Relaxed structures: P6/mmm YSi2(11-20) on P4/mmm MnGa(110)

1 cell of YSi2(11-20) on 1 of MnGa(110), with [0001] along [1-10]; the film is strained by +3.4% and −1.6% in the plane and −1.7% along its normal. The learned potential PET-MAD placed the film on the substrate, for up to three pairs of terminations. DFT then relaxed up to 6 Å on each side of the interface, with the rest of the substrate held and the rest of the film rigid, and the same atoms of each slab alone.

The interface (12 Ga, 12 Mn, 12 Si and 6 Y atoms), relaxed in r2SCAN+rVV10:
42
Lattice="3.9116 0 0 0 7.2831 0 0 0 35.84" pbc="T T F"
Mn 1.956 0 6.995
Ga 0 1.821 6.995
Mn 1.956 3.642 6.995
Ga 0 5.462 6.995
Mn 0 0 8.95
Ga 1.956 1.821 8.95
Mn 0 3.642 8.95
Ga 1.956 5.462 8.95
Mn 1.956 0 10.906
Ga 0 1.821 10.906
Mn 1.956 3.642 10.906
Ga 0 5.462 10.906
Ga 1.956 1.817 12.866
Mn 0 3.641 12.857
Ga 1.956 5.465 12.866
Mn 0 7.282 12.852
Ga 3.911 1.817 14.79
Mn 1.955 3.64 14.815
Ga 3.911 5.463 14.79
Mn 1.955 7.281 14.851
Mn 3.911 3.639 16.716
Ga 1.955 1.868 16.769
Ga 1.955 5.41 16.768
Mn 3.911 7.281 16.78
Si 3.911 2.086 18.561
Si 3.911 5.189 18.561
Y 1.955 7.278 19.157
Si 3.911 1.263 20.796
Y 1.955 3.633 20.772
Si 3.911 6.006 20.797
Si 3.911 2.441 22.794
Si 3.91 4.814 22.789
Y 1.956 7.271 22.825
Si 3.91 1.17 24.77
Y 1.954 3.629 24.774
Si 0.003 6.082 24.766
Si 3.909 2.383 26.765
Si 3.908 4.872 26.76
Y 1.952 7.269 26.789
Y 1.951 3.635 28.581
Si 0.001 1.253 28.829
Si 3.908 6.005 28.825

The strained slab of P6/mmm YSi2(11-20) alone (12 Si and 6 Y atoms), relaxed in r2SCAN+rVV10:
18
Lattice="3.9116 0 0 0 7.2831 0 0 0 24" pbc="T T F"
Si 3.911 2.382 6.947
Si 3.911 4.86 6.946
Y 1.955 7.262 7.164
Si 3.91 1.204 9.007
Y 1.955 3.619 9.011
Si 3.911 6.035 9.008
Si 3.911 2.416 11.018
Si 3.91 4.816 11.014
Y 1.956 7.259 11.006
Si 3.91 1.159 12.985
Y 1.954 3.618 12.989
Si 0.003 6.071 12.982
Si 3.909 2.372 14.98
Si 3.908 4.861 14.976
Y 1.953 7.258 15.004
Y 1.951 3.624 16.796
Si 0.001 1.242 17.044
Si 3.908 5.994 17.04
